Relaxed structures from a DFT study of the aqueous oxidation of the Ge-H bond of Ge(SiH3)3-H (a cluster model of SiGe) by peracetic acid; 3 further explicit waters, one-step oxidation

They can include metastable forms and fragments. Learned potentials proposed many of the starting structures.

The reactants' complex (2 C, 1 Ge, 20 H, 6 O and 3 Si atoms, singlet), relaxed in B3LYP-D4 in a continuum of water:
32
pbc="F F F"
Si 3.109 -1.588 1.068
Ge 1.622 0.176 0.444
Si 1.954 0.749 -1.854
Si 1.998 2.109 1.802
H 0.176 -0.306 0.671
O -2.386 0.228 -1.917
O -1.293 -0.69 -1.976
C -1.436 -1.745 -1.145
C -0.32 -2.725 -1.337
O -2.363 -1.874 -0.371
O -4 -0.124 1.056
O -1.905 1.365 2.036
O -1.541 2.249 -0.508
H 4.519 -1.138 0.928
H 2.885 -1.994 2.481
H 2.907 -2.777 0.199
H 3.313 1.332 -2.01
H 1.852 -0.441 -2.737
H 0.961 1.763 -2.295
H 3.42 2.529 1.698
H 1.694 1.822 3.229
H 1.14 3.237 1.354
H -2.001 0.998 -1.374
H 0.064 -3.016 -0.35
H 0.487 -2.316 -1.956
H -0.738 -3.621 -1.825
H -4.534 0.459 0.494
H -3.491 -0.682 0.428
H -2.686 0.818 1.768
H -1.21 0.717 2.231
H -0.624 2.51 -0.68
H -1.572 1.979 0.447

The products' complex (2 C, 1 Ge, 20 H, 6 O and 3 Si atoms, singlet), relaxed in B3LYP-D4 in a continuum of water:
32
pbc="F F F"
Si -3.041 1.418 0.645
Ge -0.833 1.71 -0.239
Si 0.335 3.61 0.648
Si -0.677 1.428 -2.62
H -0.478 -1.157 -0.037
O 0.053 0.233 0.474
O 1 -2.336 -1.51
C -0.135 -2.697 -1.2
C -0.783 -3.937 -1.746
O -0.902 -2.026 -0.362
O 2.543 -0.318 -0.336
O 0.71 0.127 3.112
O 3.163 -0.881 2.31
H -3.906 2.538 0.194
H -2.986 1.404 2.129
H -3.609 0.133 0.163
H -0.33 4.864 0.209
H 1.741 3.604 0.17
H 0.324 3.539 2.132
H -1.322 0.147 -3.007
H -1.361 2.552 -3.309
H 0.751 1.398 -3.025
H 1.001 0.18 0.167
H -1.158 -4.558 -0.919
H -0.075 -4.506 -2.359
H -1.653 -3.644 -2.357
H 2.116 -1.099 -0.751
H 2.848 -0.618 0.553
H 0.377 0.221 2.185
H 0.783 1.035 3.444
H 3.195 -1.818 2.556
H 2.312 -0.545 2.687
